Trigonal Ni5Al2 from first principles

Ni5Al2 was modelled from Fe5Al2 (R-3m; itself a constructed crystal) by replacing Fe by Ni.

We optimised the atoms and lattice with plane-wave PBEsol in our DFT code, keeping the symmetry. For comparison we relaxed it with the hybrid HSE06 (our DFT code) and the machine-learned potential SevenNet-0.

Computing times, on virtual CPUs of a shared Intel Xeon server
Method | k-points | One run
PBEsol (our DFT code) | 12×12×12 | 88 s on 1 CPU
r2SCAN (our DFT code) | 12×12×12 | 76 s on 1 CPU
HSE06 (our DFT code) | 10×10×10 | 45 s on 12 CPUs
RPA@PBEsol (VASP) | n/a | not given
SevenNet-0 | n/a | under 1 s on 1 CPU
PBEsol+DMFT (w2dynamics) | 10×10×10 | not given
One run is the wall time to compute the 7-atom cell from scratch, at fixed geometry with those k-points, plus any analysis of its bands, orbitals and charges, which differs between methods. The RPA's time for a cell covers about twenty starts of its program, on the primitive cell and several k-meshes, which count as one run. DMFT's k-points and times are for primitive cells, which can have fewer atoms, and one run covers its bands and all the iterations of its loop.

A machine-learned potential finds that this structure, once disturbed, distorts and gains at least 25 meV per atom. The properties listed below are for a state with no moment on Ni. HSE06 tends to make a metal's bands too wide and its moments too large, so a GGA is often nearer to measurement. The density of states is a broadened average over interpolated bands, and can be 20% or more from the value at the Fermi level itself.

Property | PBEsol | HSE06 | SevenNet-0
Formation energy (eV/atom) | −0.404 | −0.367 | −0.429
Volume per atom (Å³) | 11.12 | 11.17 | 11.47
Bulk modulus (GPa) | 193 | n/a | n/a
Density of states at E_F (states/eV per atom) | 0.60 | 0.36 | n/a
Shear modulus (GPa) | 57 | n/a | n/a
Debye temperature from elasticity (K) | 416 | n/a | n/a
Highest phonon at Γ (cm⁻¹) | 362 | n/a | 341

It has no band gap in PBEsol, and the states at the Fermi level are mainly Ni d. It has none in HSE06 either. The force field EAM disagrees on the bulk modulus, giving 118 GPa. Dynamical mean-field theory (PBEsol+DMFT in w2dynamics; U = 8.5 eV and J = 0.93 eV on Ni d) describes the paramagnet at 600 K. Such results depend on U and J. The paramagnet is a Fermi liquid. It has a mass enhancement of 1.5 and no large unscreened d moment.

At 0 K, PBEsol finds no imaginary vibration at the zone centre, though SevenNet-0 finds almost no stiffness against one strain. The RPA's numerical error is about 5 meV per atom in a crystal with a clear gap and 15 in one without (40 in a magnetic metal), or at times three times that, so it doesn't resolve smaller differences. Its formation energies count from magnetic elements whose own energies can be 0.1 to 0.2 eV per atom off. In RPA@PBEsol (VASP), at the PBEsol geometry and so with some strain energy, this crystal's formation energy from the elements is −0.338 eV/atom.

The crystal is trigonal (R-3m). Its primitive cell in fractional coordinates:
a, b, c = 3.946, 3.946, 6.205 Å; α, β, γ = 90°, 108.54°, 120°
Al 0.8448 0.4224 0.2672
Al 0.1552 0.5776 0.7328
Ni 0 0 0
Ni 0.2778 0.1389 0.4167
Ni 0.7222 0.8611 0.5833
Ni 0.5656 0.2828 0.8484
Ni 0.4344 0.7172 0.1516